Ba2Y2Ge2O (I4/mmm)

The starting structure is a guess, made by putting other elements into another crystal's structure, and relaxing or resizing it with learned potentials.

VASP relaxed the cell in r2SCAN, with PBE PAW potentials (O, Ge_d, Y_sv, Ba_sv_GW), a 520 eV cutoff, Gaussian smearing of 0.02 eV. A copy was also relaxed with PBEsol (VASP), the machine-learned potential MACE-MPA-0+D3(BJ) and rMS-RPBEl (VASP).

Computing times, on virtual CPUs of a shared AMD EPYC server
Method | k-points | One run
r2SCAN (VASP) | 5×5×5 | not given
r2SCAN (GPAW) | 5×5×5 | 18 min on 8 CPUs
PBEsol (VASP) | 5×5×5 | not given
mBJ (VASP) | 5×5×5 | not given
rMS-RPBEl (VASP) | 5×5×5 | not given
HSE06 (VASP) | 3×3×3 | not given
MACE-MPA-0+D3(BJ) | n/a | under 1 s on 1 CPU
One run is the wall time to compute the 7-atom cell from scratch, at fixed geometry with those k-points, plus any analysis of its bands, orbitals and charges, which differs between methods. Semilocal runs correct the energies, forces and stresses of HSE06 (VASP) for a coarse k-mesh, and a single run's time leaves them out.

rMS-RPBEl is a regularised meta-GGA “made simple”, meant for molecules on metals.

data_Ba2Y2Ge2O
_symmetry_space_group_name_H-M 'I4/mmm'
_symmetry_Int_Tables_number 139
_cell_length_a 4.7
_cell_length_b 4.7
_cell_length_c 17.468
_cell_angle_alpha 90
_cell_angle_beta 90
_cell_angle_gamma 90
loop_
_atom_site_label
_atom_site_fract_x
_atom_site_fract_y
_atom_site_fract_z
O1 0 0 0
Ge1 0 0 0.3838
Y1 0 0.5 0
Ba1 0 0 0.1741

Ba has 5 Ge at 3.47 to 3.66 and 1 O at 3.04 Å; Y has 4 Ge at 3.10 and 2 O at 2.35 Å.

At 0 K, MACE-MPA-0+D3(BJ) finds no imaginary vibration in a supercell of 28 atoms.

Formation energy (eV/atom): r2SCAN gives −1.587, PBEsol gives −1.456, MACE-MPA-0+D3(BJ) gives −1.483, rMS-RPBEl gives −1.374
Volume per atom (Å³): r2SCAN gives 27.56, PBEsol gives 26.52, MACE-MPA-0+D3(BJ) gives 26.81, rMS-RPBEl gives 28.12
Bulk modulus (GPa): MACE-MPA-0+D3(BJ) gives 46

It has no band gap in r2SCAN. It has none in HSE06 either. The hybrid r2SCAN0 in the program VASP has no result, as it ends with partly filled bands, in which exact exchange at long range can trap a run.